Relaxed crystal structures

Li3Ba3Cu4N4 (Immm), relaxed in r2SCAN:
{"group": "Immm", "cell": {"a": 4.084, "b": 7.272, "c": 17.832}, "sites": [["Li", "2a", 0, 0, 0], ["Li", "4j", 0.5, 0, 0.1119], ["Ba", "2c", 0.5, 0.5, 0], ["Ba", "4i", 0, 0, 0.2789], ["Cu", "8l", 0, 0.2497, 0.1121], ["N", "4i", 0, 0, 0.112], ["N", "4j", 0.5, 0, 0.3781]]}

LiCaAs (F-43m), relaxed in r2SCAN:
{"group": "F-43m", "cell": {"a": 6.649}, "sites": [["Li", "4b", 0.5, 0.5, 0.5], ["Ca", "4a", 0, 0, 0], ["As", "4c", 0.25, 0.25, 0.25]]}
